Relaxed structures: P-6m2 GaSe(0001) on Fm-3m CeO2(111)

1 cell of GaSe(0001) on 1 of CeO2(111), with [11-20] along [10-1]; the film is strained by +2.0% and +2.0% in the plane and −1.1% along its normal. The learned potential PET-MAD placed the film on the substrate, for up to three pairs of terminations. DFT then relaxed up to 6 Å on each side of the interface, with the rest of the substrate held and the rest of the film rigid, and the same atoms of each slab alone.

The strained slab of P-6m2 GaSe(0001) alone (8 Ga and 8 Se atoms), relaxed in r2SCAN+rVV10:
16
Lattice="3.8341 0 0 -1.917 3.3204 0 0 0 43.2" pbc="T T F"
Se 1.914 3.319 7.355
Ga -0.005 2.212 8.486
Ga -0.001 2.208 10.93
Se 1.915 3.316 12.059
Se 0.007 2.199 15.293
Ga 1.925 1.092 16.419
Ga 1.927 1.097 18.854
Se 0.01 2.205 19.98
Se 1.912 3.308 23.217
Ga -0.005 2.201 24.345
Ga -0.002 2.208 26.781
Se 1.915 3.316 27.908
Se 0.007 2.199 31.142
Ga 1.926 1.091 32.271
Ga 1.922 1.094 34.715
Se 0.006 2.202 35.845

The interface (6 Ce, 8 Ga, 12 O and 8 Se atoms), relaxed in r2SCAN+rVV10:
34
Lattice="3.8341 0 0 -1.917 3.3204 0 0 0 61.44" pbc="T T F"
O 0.004 0.002 6.636
Ce 1.919 1.106 7.391
O 0.002 2.215 8.189
O 1.918 1.107 9.71
Ce -0.002 2.216 10.506
O 0 0 11.281
O 0 2.214 12.843
Ce 0 0 13.626
O 1.917 1.107 14.408
O 0 0 15.974
Ce 1.917 1.107 16.756
O 0 2.214 17.539
O 1.917 1.107 19.102
Ce 0 2.214 19.888
O 0 0.001 20.68
O -0.001 2.214 22.209
Ce 0 0.002 22.997
O 1.915 1.107 23.765
Se -0.005 0.009 26.355
Ga -0.005 2.223 27.457
Ga -0.004 2.221 29.892
Se -0.003 0.008 31.013
Se 1.899 1.111 34.25
Ga 3.816 0.004 35.378
Ga 3.819 0.011 37.814
Se 1.902 1.119 38.941
Se 3.828 0.002 42.175
Ga -0.006 2.216 43.301
Ga -0.004 2.221 45.736
Se -0.003 0.008 46.862
Se 1.899 1.111 50.098
Ga 3.817 0.003 51.227
Ga 3.814 0.006 53.671
Se 1.898 1.113 54.8

The strained slab of P-6m2 GaSe(0001) alone (8 Ga and 8 Se atoms), relaxed in r2SCAN+rVV10:
16
Lattice="3.8341 0 0 -1.917 3.3204 0 0 0 43.2" pbc="T T F"
Se -0.005 0.013 7.356
Ga -0.006 2.227 8.486
Ga -0.002 2.222 10.93
Se -0.003 0.009 12.058
Se 1.899 1.112 15.294
Ga 3.816 0.005 16.422
Ga 3.819 0.013 18.858
Se 1.902 1.12 19.985
Se 3.829 0.003 23.219
Ga -0.005 2.217 24.346
Ga -0.003 2.222 26.78
Se -0.003 0.009 27.906
Se 1.899 1.112 31.143
Ga 3.817 0.005 32.272
Ga 3.814 0.007 34.715
Se 1.898 1.115 35.844
